Relaxed surfaces of LaY3O6 (Ia-3)

Miller indices refer to the conventional cell with roughly a = 10.8 Å. A slab's termination, or an adsorbate's site, needn't be the most stable one. Unless it was free, the lattice is the bulk crystal's, which may come from another functional.

A (111) slab with H added as an adsorbate (1 H, 12 La, 72 O and 36 Y atoms), relaxed in RPBE with the first 77 atoms held:
121
Lattice="15.4591 0 0 7.7296 13.388 0 0 0 24.1369" pbc="T T F"
O 5.801 3.296 6.696
O 9.704 3.376 6.696
O 7.684 6.717 6.696
O 7.979 0.042 7.024
O 3.776 6.457 7.024
O 11.433 6.889 7.024
O 11.347 0.051 7.155
O 2.1 3.536 7.155
O 15.616 6.874 7.205
O 9.742 9.801 7.155
O 13.604 9.816 7.205
O 17.158 10.087 7.205
La 7.73 4.463 7.319
Y 6.153 1.293 7.635
La 15.55 4.523 7.626
Y 11.263 4.682 7.635
Y 5.773 7.413 7.635
Y 13.489 7.57 7.591
Y 17.618 7.897 7.591
La 11.601 11.048 7.626
La 19.226 11.205 7.626
Y 15.27 11.309 7.591
Y 9.689 1.39 7.728
Y 4.089 4.302 7.728
Y 9.411 7.696 7.728
Y 13.26 0.927 7.989
Y 1.903 1.441 7.989
O 15.159 2.09 7.999
Y 8.026 11.02 7.989
O 21.528 12.083 7.999
O 9.69 12.603 7.999
O 13.362 5.286 8.434
O 19.66 8.929 8.434
O 13.356 12.561 8.434
O 4.077 1.883 8.477
O 11.79 2.589 8.477
O 7.322 8.916 8.477
O 7.626 2.343 8.826
O 9.617 5.433 8.826
O 5.945 5.612 8.826
O 17.326 7.739 9.78
O 13.498 7.902 9.78
O 15.554 11.135 9.78
O 15.813 4.48 9.997
O 11.432 10.841 9.997
O 19.132 11.455 9.997
O 9.755 0.841 10.083
O 3.58 4.519 10.083
O 9.853 8.028 10.083
O 13.53 0.819 10.187
O 1.674 1.261 10.187
O 7.985 11.308 10.187
Y 13.757 5.654 10.627
Y 19.143 9.087 10.627
Y 13.477 12.035 10.627
Y 15.176 2.372 10.664
Y 21.276 11.957 10.664
Y 9.925 12.447 10.664
La 3.865 2.231 10.818
La 11.594 2.231 10.818
La 7.73 8.925 10.818
La 15.459 8.925 10.818
Y 8.012 2.091 10.973
Y 5.534 5.404 10.973
Y 17.441 5.815 11.01
Y 9.642 5.893 10.973
Y 11.775 8.764 11.01
Y 17.161 12.197 11.01
O 6.056 3.202 11.45
O 9.659 3.644 11.45
O 7.474 6.543 11.45
O 13.433 3.622 11.554
O 11.787 6.396 11.64
O 19.486 7.01 11.64
O 21.065 9.823 11.554
O 11.879 13.332 11.554
O 15.105 13.37 11.64
O 15.382 6.709 11.866
O 17.414 9.956 11.856
O 13.592 10.115 11.865
O 15.537 2.138 12.833
O 9.55 12.173 12.82
O 21.3 12.423 12.814
H 3.389 3.998 13.043
O 11.422 1.882 13.171
O 3.629 3.041 13.194
O 17.58 5.216 13.199
O 8.131 8.928 13.164
O 11.263 8.919 13.202
O 17.541 12.575 13.208
O 5.768 5.293 13.528
O 8.045 2.356 13.591
O 9.406 5.761 13.558
Y 5.969 3.089 13.697
Y 9.933 3.548 13.662
Y 7.442 6.824 13.659
Y 13.444 3.054 13.899
Y 6.031 10.151 13.899
Y 11.367 13.362 13.935
La 11.665 6.642 14.02
La 19.335 6.832 14.04
Y 17.421 10.286 14.042
Y 9.653 10.36 14.031
Y 19.642 13.172 14.017
La 15.359 13.327 13.999
Y 16.89 3.19 14.14
Y 15.625 6.565 14.057
Y 13.311 9.925 14.053
O 5.555 0.98 14.298
La 7.719 13.361 14.282
O 13.771 7.762 14.427
O 17.301 8.033 14.403
O 15.287 10.984 14.424
O 11.829 4.416 14.483
O 5.714 8.055 14.48
O 19.475 10.956 14.595
O 15.154 4.442 14.652
O 11.678 11.342 14.679
O 1.987 1.143 14.838
O 13.501 1.071 14.938
O 7.757 11.132 14.928

A (111) slab with H added as an adsorbate (1 H, 12 La, 72 O and 36 Y atoms, net moment 1 μB), relaxed in RPBE with the first 77 atoms held:
121
Lattice="15.4591 0 0 7.7296 13.388 0 0 0 24.1369" pbc="T T F"
O 5.801 3.296 6.696
O 9.704 3.376 6.696
O 7.684 6.717 6.696
O 7.979 0.042 7.024
O 3.776 6.457 7.024
O 11.433 6.889 7.024
O 11.347 0.051 7.155
O 2.1 3.536 7.155
O 15.616 6.874 7.205
O 9.742 9.801 7.155
O 13.604 9.816 7.205
O 17.158 10.087 7.205
La 7.73 4.463 7.319
Y 6.153 1.293 7.635
La 15.55 4.523 7.626
Y 11.263 4.682 7.635
Y 5.773 7.413 7.635
Y 13.489 7.57 7.591
Y 17.618 7.897 7.591
La 11.601 11.048 7.626
La 19.226 11.205 7.626
Y 15.27 11.309 7.591
Y 9.689 1.39 7.728
Y 4.089 4.302 7.728
Y 9.411 7.696 7.728
Y 13.26 0.927 7.989
Y 1.903 1.441 7.989
O 15.159 2.09 7.999
Y 8.026 11.02 7.989
O 21.528 12.083 7.999
O 9.69 12.603 7.999
O 13.362 5.286 8.434
O 19.66 8.929 8.434
O 13.356 12.561 8.434
O 4.077 1.883 8.477
O 11.79 2.589 8.477
O 7.322 8.916 8.477
O 7.626 2.343 8.826
O 9.617 5.433 8.826
O 5.945 5.612 8.826
O 17.326 7.739 9.78
O 13.498 7.902 9.78
O 15.554 11.135 9.78
O 15.813 4.48 9.997
O 11.432 10.841 9.997
O 19.132 11.455 9.997
O 9.755 0.841 10.083
O 3.58 4.519 10.083
O 9.853 8.028 10.083
O 13.53 0.819 10.187
O 1.674 1.261 10.187
O 7.985 11.308 10.187
Y 13.757 5.654 10.627
Y 19.143 9.087 10.627
Y 13.477 12.035 10.627
Y 15.176 2.372 10.664
Y 21.276 11.957 10.664
Y 9.925 12.447 10.664
La 3.865 2.231 10.818
La 11.594 2.231 10.818
La 7.73 8.925 10.818
La 15.459 8.925 10.818
Y 8.012 2.091 10.973
Y 5.534 5.404 10.973
Y 17.441 5.815 11.01
Y 9.642 5.893 10.973
Y 11.775 8.764 11.01
Y 17.161 12.197 11.01
O 6.056 3.202 11.45
O 9.659 3.644 11.45
O 7.474 6.543 11.45
O 13.433 3.622 11.554
O 11.787 6.396 11.64
O 19.486 7.01 11.64
O 21.065 9.823 11.554
O 11.879 13.332 11.554
O 15.105 13.37 11.64
O 15.373 6.711 11.865
O 17.414 9.958 11.853
O 13.589 10.116 11.863
O 15.541 2.142 12.834
O 9.546 12.177 12.814
O 21.301 12.427 12.809
H 3.415 3.992 13.038
O 11.418 1.883 13.174
O 3.626 3.033 13.197
O 17.567 5.218 13.192
O 8.13 8.922 13.169
O 11.262 8.917 13.205
O 17.545 12.573 13.208
O 5.741 5.305 13.433
O 9.421 5.775 13.533
O 8.047 2.337 13.554
Y 5.977 3.105 13.723
Y 9.92 3.552 13.662
Y 7.43 6.804 13.654
Y 13.443 3.055 13.9
Y 6.033 10.14 13.901
Y 11.369 13.37 13.937
La 11.67 6.638 14.008
La 19.337 6.813 14.043
Y 17.422 10.281 14.04
Y 9.652 10.368 14.019
Y 19.646 13.167 14.012
La 15.356 13.331 13.989
Y 16.894 3.2 14.148
Y 15.625 6.567 14.056
Y 13.313 9.926 14.053
O 5.558 0.978 14.281
La 7.719 13.365 14.277
O 13.77 7.766 14.43
O 17.299 8.034 14.397
O 15.289 10.98 14.421
O 11.825 4.413 14.483
O 5.715 8.047 14.474
O 19.479 10.954 14.596
O 15.147 4.445 14.651
O 11.676 11.343 14.676
O 1.984 1.142 14.837
O 13.499 1.07 14.94
O 7.76 11.133 14.928

A (111) slab (16 La, 96 O and 48 Y atoms), relaxed in r2SCAN:
160
Lattice="15.243 0 0 7.6215 13.2008 0 0 0 27.1287" pbc="T T F"
O 5.698 3.207 7.903
O 9.617 3.331 7.903
O 7.55 6.663 7.903
O 7.902 0.036 8.259
O 3.701 6.339 8.259
O 11.261 6.826 8.259
O 11.235 0.077 8.391
O 2.071 3.432 8.391
O 15.398 6.777 8.389
O 9.558 9.691 8.391
O 13.413 9.678 8.389
O 16.918 9.947 8.389
La 7.621 4.4 8.48
La 15.34 4.463 8.817
Y 13.303 7.474 8.779
Y 17.362 7.784 8.779
La 11.438 10.885 8.817
Y 15.064 11.144 8.779
La 18.951 11.053 8.817
Y 6.081 1.264 8.858
Y 11.108 4.634 8.858
Y 5.676 7.303 8.858
Y 9.565 1.394 8.97
Y 4.047 4.22 8.97
Y 9.253 7.586 8.97
Y 13.072 0.934 9.284
Y 1.895 1.413 9.284
Y 7.898 10.854 9.284
O 14.965 2.071 9.372
O 21.21 11.924 9.372
O 9.554 12.406 9.372
O 13.188 5.232 9.611
O 19.361 8.805 9.611
O 13.18 12.365 9.611
O 4.038 1.835 9.742
O 11.635 2.58 9.742
O 7.192 8.786 9.742
O 7.571 2.34 9.97
O 9.431 5.387 9.97
O 5.862 5.474 9.97
O 17.049 7.635 10.944
O 13.331 7.819 10.944
O 15.349 10.947 10.944
O 15.575 4.452 11.172
O 11.311 10.687 11.172
O 18.843 11.263 11.172
O 9.654 0.816 11.261
O 3.501 4.432 11.261
O 9.709 7.952 11.261
O 13.349 0.817 11.476
O 1.654 1.232 11.476
O 7.861 11.152 11.476
Y 13.559 5.618 11.786
Y 18.841 8.934 11.786
Y 13.329 11.85 11.786
Y 14.985 2.379 11.854
Y 20.934 11.788 11.854
Y 9.811 12.235 11.854
La 15.243 8.801 12.031
Y 7.868 2.115 12.146
La 3.843 2.232 12.056
La 11.389 2.212 12.056
Y 5.519 5.33 12.146
Y 17.185 5.736 12.148
Y 9.478 5.756 12.146
Y 11.618 8.652 12.148
La 7.633 8.757 12.056
Y 16.927 12.014 12.148
O 5.938 3.164 12.583
O 9.534 3.56 12.583
O 7.393 6.477 12.583
O 11.62 6.337 12.678
O 19.188 6.895 12.678
O 14.921 13.169 12.678
O 13.251 3.616 12.778
O 20.729 9.667 12.778
O 11.749 13.118 12.778
O 15.131 6.633 13.079
O 17.176 9.788 13.079
O 13.422 9.981 13.079
O 15.355 2.167 14.049
O 9.443 12.021 14.049
O 20.932 12.214 14.049
O 17.235 5.184 14.351
O 11.115 8.883 14.351
O 17.379 12.334 14.351
O 11.298 1.906 14.45
O 7.85 2.324 14.546
O 3.623 2.463 14.45
O 5.709 5.24 14.546
O 9.305 5.636 14.546
O 7.943 8.832 14.45
Y 3.625 0.149 14.981
Y 5.765 3.044 14.983
Y 13.301 3.065 14.981
Y 9.724 3.471 14.983
Y 7.375 6.686 14.983
Y 5.938 9.987 14.981
La 0 0 15.097
La 7.61 0.043 15.072
La 3.854 6.589 15.072
La 11.4 6.569 15.072
Y 16.927 3.183 15.343
Y 15.501 6.422 15.275
Y 13.054 9.766 15.275
Y 9.536 10.151 15.343
Y 17.174 10.213 15.275
Y 19.266 13.068 15.343
O 13.589 7.569 15.652
O 17.137 7.984 15.652
O 15.004 10.849 15.652
O 5.534 0.848 15.868
O 11.742 4.368 15.868
O 5.589 7.985 15.868
O 14.911 4.349 15.957
O 19.264 10.739 15.957
O 11.554 11.314 15.957
O 1.912 0.982 16.184
O 13.437 1.165 16.184
O 7.515 11.054 16.184
O 9.381 3.327 17.159
O 5.812 3.414 17.159
O 7.672 6.46 17.159
O 8.051 0.014 17.387
O 3.608 6.221 17.387
O 11.205 6.965 17.387
O 17.298 3.568 17.518
O 9.684 9.637 17.518
O 18.746 13.197 17.518
O 15.521 6.729 17.757
Y 13.348 7.388 17.845
Y 17.414 7.866 17.845
O 13.31 9.595 17.757
O 16.898 10.077 17.757
Y 14.967 11.148 17.845
Y 5.99 1.214 18.159
Y 11.196 4.58 18.159
Y 5.678 7.406 18.159
Y 13.124 1.017 18.349
Y 1.94 1.326 18.349
Y 9.567 1.498 18.27
Y 4.135 4.167 18.27
La 15.146 4.337 18.312
Y 9.162 7.537 18.27
Y 7.8 10.858 18.349
La 19.157 10.948 18.312
La 11.426 11.116 18.312
La 7.621 4.4 18.649
O 15.088 2.024 18.739
O 13.172 5.368 18.738
O 19.251 8.723 18.738
O 21.19 12.054 18.739
O 9.452 12.323 18.739
O 13.306 12.31 18.738
O 3.982 1.975 18.87
O 11.542 2.461 18.87
O 7.341 8.765 18.87
O 7.693 2.138 19.226
O 5.626 5.469 19.226
O 9.545 5.593 19.226

A (110) slab (8 La, 48 O and 24 Y atoms), relaxed in r2SCAN with the first 34 atoms held:
80
Lattice="9.3344 0 0 -3.1115 8.8005 0 0 0 29.5178" pbc="T T F"
O 5.666 0.861 11.848
Y -0.181 3.044 11.852
Y 2.93 7.445 11.852
O 5.146 7.829 11.857
O 6.965 3.605 11.961
Y 3.292 0.972 12.074
O 3.854 5.254 12.062
O 0.742 4.342 13.439
Y -2.93 8.673 13.536
O 3.846 2.502 13.644
O 6.958 6.351 13.553
La 6.223 2.2 13.758
La 0 6.6 13.758
O 8.599 1.898 13.871
Y 2.93 4.528 13.979
O 2.377 6.85 13.963
O 2.369 0.058 14.076
Y -0.181 3.428 15.441
O 5.481 7.947 15.454
O 5.481 0.795 15.554
Y 3.292 1.356 15.663
O 6.78 3.54 15.668
O 4.189 5.372 15.659
Y 6.404 5.756 15.663
O 2.034 3.232 15.772
O -0.557 5.616 15.873
Y 3.292 7.573 15.885
O 2.377 0.053 17.25
Y 6.404 2.072 17.347
O -0.557 2.324 17.363
O 2.034 6.54 17.455
La 0 0 17.569
La 3.111 4.4 17.569
O 4.189 2.26 17.682
O 2.489 3.486 7.892
O -0.813 5.072 7.94
O 0.641 7.977 8.044
Y 2.842 7.958 7.989
O 5.003 7.338 8.079
Y 3.287 1.381 8.19
Y 6.501 5.728 8.232
O 1.15 1.121 8.278
O 5.7 1.21 8.285
Y 0.318 3.241 8.374
O 5.546 4.434 9.603
Y 0.176 6.507 9.608
La 9.234 0.031 9.797
O 8.272 2.192 9.849
O 2.53 6.787 9.753
La 3.168 4.452 9.865
O -2.056 6.666 10.018
O 3.705 2.112 10.196
Y 6.076 2.326 10.164
O 0.788 4.358 10.236
O 0.531 7.573 11.61
O 1.056 1.147 11.71
Y 6.033 5.653 11.674
O 6.802 6.461 17.796
Y -0.197 6.733 17.8
O 3.83 8.735 17.873
Y 2.963 1.273 19.279
O 6.803 3.165 19.325
O 2.044 3.428 19.437
O 4.214 5.577 19.382
Y -0.18 3.065 19.515
Y 2.922 7.431 19.522
O 0.751 0.916 19.637
O -0.545 5.314 19.611
O 0.706 7.983 19.667
Y 6.428 5.417 19.83
O 3.98 8.768 20.907
Y 3.415 4.299 21.039
O 3.908 2.05 21.094
O -2.257 7.111 21.213
Y 9.108 0.218 21.379
La 6.218 2.239 21.412
O 2.177 6.061 21.36
La 0.031 6.644 21.381
O -0.706 2.357 21.575
O 5.515 4.396 21.601

A (111) slab (24 La, 144 O and 72 Y atoms), relaxed in r2SCAN with the first 80 atoms held:
240
Lattice="15.243 0 0 7.6215 13.2008 0 0 0 33.3516" pbc="T T F"
O 15.356 2.14 14.043
O 9.418 12.033 14.043
O 20.955 12.229 14.043
O 11.319 1.898 14.385
O 3.606 2.45 14.385
O 17.257 5.195 14.378
O 7.94 8.853 14.385
O 11.114 8.859 14.378
O 17.358 12.348 14.378
O 7.827 2.324 14.563
O 5.721 5.261 14.563
O 9.317 5.616 14.563
Y 3.589 0.128 14.939
Y 5.716 3.044 14.939
Y 13.338 3.044 14.939
Y 9.749 3.428 14.939
Y 7.4 6.728 14.939
Y 5.938 10.029 14.939
La 0 0 15.12
La 7.621 0 15.12
La 3.811 6.6 15.12
La 11.432 6.6 15.12
Y 16.927 3.172 15.301
Y 15.465 6.472 15.301
Y 13.116 9.773 15.301
Y 9.527 10.157 15.301
Y 17.148 10.157 15.301
Y 19.275 13.073 15.301
O 13.547 7.585 15.677
O 17.144 7.94 15.677
O 15.038 10.877 15.677
O 5.507 0.853 15.862
O 11.751 4.342 15.862
O 14.924 4.347 15.855
O 5.607 8.005 15.862
O 19.259 10.751 15.855
O 11.546 11.303 15.855
O 1.91 0.972 16.197
O 13.447 1.168 16.197
O 7.508 11.061 16.197
O 9.418 3.232 17.154
O 5.712 3.429 17.154
O 7.735 6.54 17.154
O 7.94 0.053 17.497
O 11.114 0.058 17.489
O 2.115 3.547 17.489
O 3.697 6.298 17.497
O 11.227 6.85 17.497
O 9.636 9.596 17.489
O 15.448 6.724 17.674
O 13.342 9.661 17.674
O 16.939 10.016 17.674
Y 5.938 1.228 18.051
Y 11.211 4.528 18.051
Y 5.716 7.445 18.051
Y 13.338 7.445 18.051
Y 17.37 7.828 18.051
Y 15.021 11.129 18.051
La 7.621 4.4 18.232
La 15.243 4.4 18.232
La 11.432 11.001 18.232
La 19.054 11.001 18.232
Y 13.116 0.972 18.412
Y 1.905 1.356 18.412
Y 9.527 1.356 18.412
Y 4.032 4.272 18.412
Y 9.305 7.573 18.412
Y 7.843 10.873 18.412
O 15.038 2.077 18.789
O 21.169 11.985 18.789
O 9.522 12.34 18.789
O 4.016 1.951 18.966
O 11.546 2.502 18.966
O 13.128 5.254 18.974
O 7.303 8.748 18.966
O 19.372 8.742 18.974
O 13.229 12.406 18.974
O 7.508 2.26 19.309
O 9.531 5.372 19.309
O 5.825 5.568 19.309
O 5.702 3.223 7.907
O 9.601 3.326 7.907
O 7.562 6.652 7.907
O 7.894 0.037 8.241
O 3.707 6.346 8.241
O 11.264 6.818 8.241
O 11.225 0.071 8.381
O 2.07 3.445 8.381
O 15.397 6.782 8.397
O 9.57 9.686 8.381
O 13.418 9.677 8.397
O 16.914 9.943 8.397
La 7.621 4.4 8.51
Y 6.076 1.263 8.841
La 15.34 4.471 8.824
Y 11.111 4.63 8.841
Y 5.677 7.307 8.841
Y 13.3 7.472 8.782
Y 17.365 7.782 8.782
La 11.445 10.881 8.824
La 18.944 11.049 8.824
Y 15.064 11.148 8.782
Y 9.555 1.385 8.963
Y 4.044 4.234 8.963
Y 9.266 7.582 8.963
Y 13.073 0.93 9.251
Y 1.89 1.414 9.251
Y 7.901 10.857 9.251
O 14.965 2.072 9.352
O 21.209 11.923 9.352
O 9.556 12.406 9.352
O 13.183 5.23 9.615
O 19.365 8.802 9.615
O 13.18 12.37 9.615
O 4.03 1.837 9.703
O 11.637 2.571 9.703
O 7.197 8.793 9.703
O 7.553 2.324 9.983
O 9.454 5.379 9.983
O 5.857 5.498 9.983
O 17.062 7.626 10.945
O 13.316 7.812 10.945
O 15.35 10.963 10.945
O 15.584 4.449 11.176
O 11.304 10.681 11.176
O 18.841 11.271 11.176
O 9.641 0.812 11.261
O 3.504 4.445 11.261
O 9.719 7.944 11.261
O 13.348 0.818 11.445
O 1.656 1.232 11.445
O 7.861 11.15 11.445
Y 14.989 2.37 11.832
Y 13.564 5.62 11.795
Y 18.837 8.937 11.795
Y 13.328 11.845 11.795
Y 20.939 11.796 11.832
Y 9.801 12.236 11.832
La 3.846 2.226 12.01
La 11.392 2.218 12.01
La 7.626 8.757 12.01
La 15.243 8.801 12.009
Y 7.859 2.097 12.162
Y 5.508 5.346 12.162
Y 17.183 5.741 12.172
Y 9.497 5.757 12.162
Y 11.623 8.65 12.172
Y 16.922 12.011 12.172
O 5.93 3.174 12.588
O 9.529 3.549 12.588
O 7.405 6.478 12.588
O 13.26 3.601 12.747
O 11.634 6.333 12.72
O 19.184 6.908 12.72
O 20.737 9.683 12.747
O 11.732 13.117 12.747
O 14.911 13.16 12.72
O 15.136 6.644 13.069
O 17.164 9.786 13.069
O 13.429 9.971 13.069
O 17.057 7.63 20.283
O 13.322 7.815 20.283
O 15.35 10.957 20.283
O 9.604 0.799 20.604
O 15.575 4.441 20.631
O 3.511 4.484 20.604
O 9.749 7.918 20.604
O 11.302 10.693 20.631
O 18.852 11.268 20.631
O 13.335 0.852 20.764
O 1.691 1.226 20.764
O 7.838 11.123 20.764
Y 15.005 2.303 21.19
Y 13.564 5.59 21.18
Y 18.863 8.951 21.18
Y 20.989 11.844 21.19
Y 13.302 11.86 21.18
Y 9.735 12.255 21.19
La 3.775 2.174 21.342
La 11.473 2.183 21.342
La 7.617 8.844 21.342
La 15.243 8.801 21.343
Y 7.875 2.031 21.52
Y 5.442 5.365 21.52
Y 9.547 5.805 21.52
Y 17.158 5.756 21.557
Y 11.649 8.664 21.557
Y 16.922 11.981 21.557
O 5.965 3.168 21.906
O 9.517 3.582 21.906
O 7.382 6.451 21.906
O 13.223 3.588 22.091
O 20.767 9.657 22.091
O 11.739 13.156 22.091
O 11.645 6.33 22.176
O 19.182 6.92 22.176
O 14.902 13.152 22.176
O 15.135 6.638 22.407
O 17.17 9.789 22.407
O 13.424 9.975 22.407
O 15.311 2.076 23.369
O 9.386 12.104 23.369
O 21.032 12.222 23.369
O 11.227 1.829 23.648
O 3.592 2.564 23.648
O 8.046 8.808 23.648
O 17.306 5.231 23.736
O 11.121 8.799 23.736
O 17.303 12.372 23.736
O 7.9 2.328 24
O 5.687 5.195 24
O 9.277 5.678 24
Y 5.731 2.986 24.1
Y 9.791 3.47 24.1
Y 7.342 6.745 24.1
Y 3.578 0.167 24.389
Y 13.31 3.015 24.389
Y 5.977 10.019 24.389
Y 16.788 3.137 24.51
La 11.542 6.552 24.528
La 19.041 6.72 24.528
Y 9.566 10.294 24.51
Y 19.375 12.971 24.51
La 15.146 13.13 24.528
Y 15.422 6.453 24.57
Y 13.121 9.819 24.57
Y 17.186 10.129 24.57
La 0 0 24.841
O 5.551 0.956 24.971
O 11.64 4.33 24.971
O 13.572 7.658 24.954
O 5.673 7.915 24.971
O 17.068 7.924 24.954
O 15.089 10.819 24.954
O 14.971 4.363 25.11
O 19.222 10.783 25.11
O 11.536 11.255 25.11
O 13.263 1.074 25.445
O 1.92 1.177 25.445
O 7.681 10.949 25.445
